Relaxed structures: P42/mnm MgSb2O6(001) on Fm-3m BaS(100)

1 cell of MgSb2O6(001) on 1 of BaS(100), with [010] along [011]; the film is strained by −2.9% and −2.9% in the plane and +2.1% along its normal. The learned potential PET-MAD placed the film on the substrate, for up to three pairs of terminations. DFT then relaxed up to 6 Å on each side of the interface, with the rest of the substrate held and the rest of the film rigid, and the same atoms of each slab alone.

The interface (6 Ba, 4 Mg, 24 O, 6 S and 8 Sb atoms), relaxed in r2SCAN+rVV10:
48
Lattice="4.517 0 0 0 4.517 0 0 0 50.4" pbc="T T F"
S 0.002 0.002 7.199
Ba 2.262 2.259 7.193
Ba 0.004 0.004 10.333
S 2.26 2.264 10.325
S 0 0 13.541
Ba 2.259 2.259 13.541
Ba 0 0 16.735
S 2.259 2.259 16.735
Ba 2.262 2.257 19.905
S 0.004 4.516 19.922
S 2.266 2.257 23.064
Ba 0.009 4.514 23.235
O 0.95 0.914 25.455
O 3.611 3.571 25.455
Sb 2.275 2.248 25.668
Mg 0.019 4.505 27.058
O 3.157 1.364 27.186
O 1.398 3.129 27.188
Sb 2.279 2.245 28.749
O 0.902 0.876 28.768
O 3.654 3.616 28.768
O 3.161 1.355 30.268
O 1.394 3.137 30.266
Sb 0.019 4.504 30.304
O 0.884 0.863 31.875
Mg 2.277 2.246 31.873
O 3.672 3.628 31.874
Sb 0.019 4.504 33.44
O 3.164 1.364 33.492
O 1.396 3.134 33.493
O 0.903 0.873 34.979
Sb 2.278 2.245 35.032
O 3.652 3.62 34.979
O 3.155 1.383 36.597
O 1.402 3.11 36.597
Mg 0.02 4.505 36.598
O 0.91 0.869 38.193
Sb 2.277 2.246 38.177
O 3.646 3.621 38.193
O 3.165 1.366 39.722
O 1.392 3.127 39.723
Sb 0.02 4.504 39.707
O 0.915 0.877 41.259
O 3.641 3.613 41.258
Mg 2.276 2.246 41.548
Sb 0.02 4.503 42.755
O 3.265 1.26 43.204
O 1.292 3.228 43.203

The strained slab of P42/mnm MgSb2O6(001) alone (4 Mg, 24 O and 8 Sb atoms), relaxed in r2SCAN+rVV10:
36
Lattice="4.517 0 0 0 4.517 0 0 0 32" pbc="T T F"
O 1.013 0.979 7.039
O 3.548 3.512 7.04
Sb 2.281 2.246 7.489
Mg 0.022 4.504 8.706
O 3.17 1.353 8.98
O 1.391 3.138 8.979
O 0.905 0.876 10.522
Sb 2.28 2.246 10.539
O 3.655 3.615 10.522
O 3.165 1.353 12.044
O 1.395 3.138 12.043
Sb 0.021 4.504 12.064
O 0.886 0.863 13.64
Mg 2.279 2.246 13.639
O 3.675 3.627 13.639
Sb 0.021 4.504 15.205
O 3.166 1.363 15.257
O 1.399 3.134 15.258
O 0.905 0.873 16.744
O 3.654 3.619 16.744
Sb 2.281 2.245 16.797
O 3.157 1.382 18.363
O 1.404 3.11 18.362
Mg 0.022 4.504 18.363
Sb 2.28 2.245 19.942
O 0.912 0.869 19.958
O 3.649 3.62 19.958
O 3.167 1.365 21.487
O 1.394 3.127 21.488
Sb 0.022 4.504 21.472
O 0.917 0.876 23.024
O 3.643 3.612 23.023
Mg 2.279 2.246 23.313
Sb 0.022 4.503 24.52
O 3.267 1.26 24.969
O 1.294 3.228 24.968
